Relaxed surfaces of Ta2C (P-3m1)

Miller indices refer to the conventional cell with roughly a = 3.1 Å, c = 4.9 Å. A slab's termination, or an adsorbate's site, needn't be the most stable one. Unless it was free, the lattice is the bulk crystal's, which may come from another functional.

A (0001) slab with F added as an adsorbate (C6FTa12), relaxed in r2SCAN with the first 9 atoms held:
19
Lattice="0 5.3872 0 -4.6654 2.6936 0 0 0 22.3479" pbc="T T F"
Ta -1.555 0.898 6.233
Ta -3.11 3.591 6.233
Ta 0 3.591 6.233
C 0 0 7.44
C -1.555 2.694 7.44
C -3.11 5.387 7.44
Ta -3.11 1.796 8.682
Ta 0 1.796 8.682
Ta -1.555 4.489 8.682
Ta -1.555 0.898 11.17
Ta -3.11 3.591 11.167
Ta 0 3.591 11.167
C -0.018 0.01 12.392
C -1.555 2.673 12.392
C -3.092 5.398 12.392
Ta -3.141 1.813 13.592
Ta -4.635 4.507 13.592
Ta -1.555 4.454 13.592
F -1.555 0.898 14.896

A (0001) slab with F added as an adsorbate (C6FTa12), relaxed in r2SCAN with the first 9 atoms held:
19
Lattice="0 5.3872 0 -4.6654 2.6936 0 0 0 22.3479" pbc="T T F"
Ta -1.555 0.898 6.233
Ta -3.11 3.591 6.233
Ta 0 3.591 6.233
C 0 0 7.44
C -1.555 2.694 7.44
C -3.11 5.387 7.44
Ta -3.11 1.796 8.682
Ta 0 1.796 8.682
Ta -1.555 4.489 8.682
Ta -1.563 0.902 11.147
Ta -3.103 3.596 11.147
Ta 0 3.583 11.147
C 0 0 12.348
C -1.555 2.694 12.408
C -3.11 5.387 12.408
Ta -3.124 1.804 13.617
Ta 0 1.78 13.617
Ta -1.541 4.497 13.617
F 0 0 14.999

A (0001) slab with F added as an adsorbate (C6FTa12), relaxed in r2SCAN with the first 9 atoms held:
19
Lattice="0 5.3872 0 -4.6654 2.6936 0 0 0 22.3479" pbc="T T F"
Ta -1.555 0.898 6.233
Ta -3.11 3.591 6.233
Ta 0 3.591 6.233
C 0 0 7.44
C -1.555 2.694 7.44
C -3.11 5.387 7.44
Ta -3.11 1.796 8.682
Ta 0 1.796 8.682
Ta -1.555 4.489 8.682
Ta -1.54 0.907 11.156
Ta -3.125 3.6 11.156
Ta 0 3.573 11.157
C 0 0.006 12.387
C -1.55 2.691 12.39
C -3.115 5.384 12.39
Ta -3.111 1.798 13.551
Ta -1.555 4.492 13.551
Ta 0 1.796 13.809
F 0 1.823 15.693
